Relaxed structures: Im-3m Na(100) on Pmmn RuB2(110)

4 cells of Na(100) on 3 of RuB2(110), with [001] along [001]; the film is strained by −2.2% and −3.5% in the plane and +4.6% along its normal. The learned potential PET-MAD placed the film on the substrate, for up to three pairs of terminations. DFT then relaxed up to 6 Å on each side of the interface, with the rest of the substrate held and the rest of the film rigid, and the same atoms of each slab alone.

The interface (B60Na24Ru30), relaxed in r2SCAN+rVV10:
114
Lattice="4.0377 0 0 0 16.3658 0 0 0 38.4" pbc="T T F"
B 2.603 1.454 7.662
B 1.439 4.181 7.662
B 2.603 6.909 7.662
B 1.439 9.636 7.662
B 2.603 12.364 7.662
B 1.439 15.091 7.662
Ru 0.62 0.614 8.054
Ru 3.424 3.344 8.054
Ru 0.62 6.069 8.054
Ru 3.424 8.799 8.054
Ru 0.62 11.524 8.054
Ru 3.424 14.255 8.054
B 1.445 2.57 8.324
B 2.6 5.298 8.319
B 1.445 8.025 8.324
B 2.6 10.753 8.319
B 1.445 13.48 8.324
B 2.6 16.208 8.319
B 1.463 0.214 9.948
B 2.577 2.943 9.948
B 1.463 5.67 9.948
B 2.577 8.398 9.948
B 1.463 11.125 9.948
B 2.577 13.854 9.948
Ru 0.616 2.172 10.461
Ru 3.424 4.9 10.462
Ru 0.616 7.628 10.461
Ru 3.424 10.355 10.462
Ru 0.616 13.083 10.461
Ru 3.424 15.81 10.462
B 2.571 1.389 10.902
B 1.47 4.117 10.901
B 2.571 6.844 10.902
B 1.47 9.572 10.901
B 2.571 12.3 10.902
B 1.47 15.027 10.901
B 1.463 1.726 12.379
B 2.575 4.454 12.379
B 1.463 7.182 12.379
B 2.575 9.909 12.379
B 1.463 12.637 12.379
B 2.575 15.365 12.379
Ru 3.42 0.954 12.854
Ru 0.618 3.682 12.854
Ru 3.42 6.41 12.854
Ru 0.618 9.137 12.854
Ru 3.42 11.865 12.854
Ru 0.618 14.592 12.854
B 1.463 0.182 13.33
B 2.575 2.91 13.33
B 1.463 5.637 13.33
B 2.575 8.365 13.33
B 1.463 11.093 13.33
B 2.575 13.82 13.33
B 2.569 0.528 14.816
B 1.469 3.256 14.816
B 2.569 5.984 14.815
B 1.47 8.712 14.815
B 2.569 11.439 14.816
B 1.47 14.168 14.816
Ru 3.433 2.468 15.26
Ru 0.606 5.197 15.259
Ru 3.433 7.925 15.26
Ru 0.606 10.652 15.259
Ru 3.433 13.38 15.26
Ru 0.606 16.107 15.261
B 1.469 1.7 15.769
B 2.569 4.428 15.767
B 1.47 7.156 15.767
B 2.569 9.884 15.769
B 1.47 12.612 15.766
B 2.569 15.339 15.771
B 2.595 2.059 17.348
B 1.444 4.79 17.344
B 2.595 7.517 17.347
B 1.444 10.244 17.346
B 2.595 12.974 17.347
B 1.444 15.7 17.349
Ru 0.627 1.3 17.682
Ru 3.408 4.026 17.678
Ru 0.627 6.758 17.678
Ru 3.409 9.481 17.683
Ru 0.628 12.213 17.676
Ru 3.41 14.938 17.685
B 2.591 0.474 18.108
B 1.446 3.2 18.097
B 2.592 5.93 18.103
B 1.446 8.656 18.104
B 2.593 11.386 18.098
B 1.446 14.112 18.106
Na 0.983 4.968 20.123
Na 0.987 10.44 20.134
Na 3.046 2.246 20.193
Na 3.046 7.7 20.203
Na 3.052 13.155 20.186
Na 0.986 15.885 20.174
Na 3.025 4.99 23.02
Na 3.034 10.289 23.094
Na 1.006 12.987 23.444
Na 3.038 15.821 23.376
Na 0.999 2.33 23.555
Na 0.995 7.598 23.951
Na 2.963 1.348 26.462
Na 2.963 5.439 26.462
Na 2.963 9.53 26.462
Na 2.963 13.622 26.462
Na 0.944 3.391 28.627
Na 0.944 7.483 28.627
Na 0.944 11.574 28.627
Na 0.944 15.666 28.627
Na 2.969 1.346 30.893
Na 2.969 5.438 30.893
Na 2.969 9.529 30.893
Na 2.969 13.621 30.893

The strained slab of Im-3m Na(100) alone (Na24), relaxed in r2SCAN+rVV10:
24
Lattice="4.0377 0 0 0 16.3658 0 0 0 25.6" pbc="T T F"
Na 0.898 3.374 7.292
Na 0.898 7.466 7.292
Na 0.898 11.557 7.292
Na 0.898 15.649 7.292
Na 2.912 1.329 9.556
Na 2.912 5.42 9.556
Na 2.912 9.512 9.556
Na 2.912 13.603 9.556
Na 0.891 3.375 11.724
Na 0.891 7.467 11.724
Na 0.891 11.558 11.724
Na 0.891 15.649 11.724
Na 2.911 1.331 13.877
Na 2.911 5.422 13.877
Na 2.911 9.513 13.877
Na 2.911 13.605 13.877
Na 0.893 3.374 16.042
Na 0.893 7.466 16.042
Na 0.893 11.557 16.042
Na 0.893 15.649 16.042
Na 2.917 1.329 18.308
Na 2.917 5.421 18.308
Na 2.917 9.512 18.308
Na 2.917 13.604 18.308
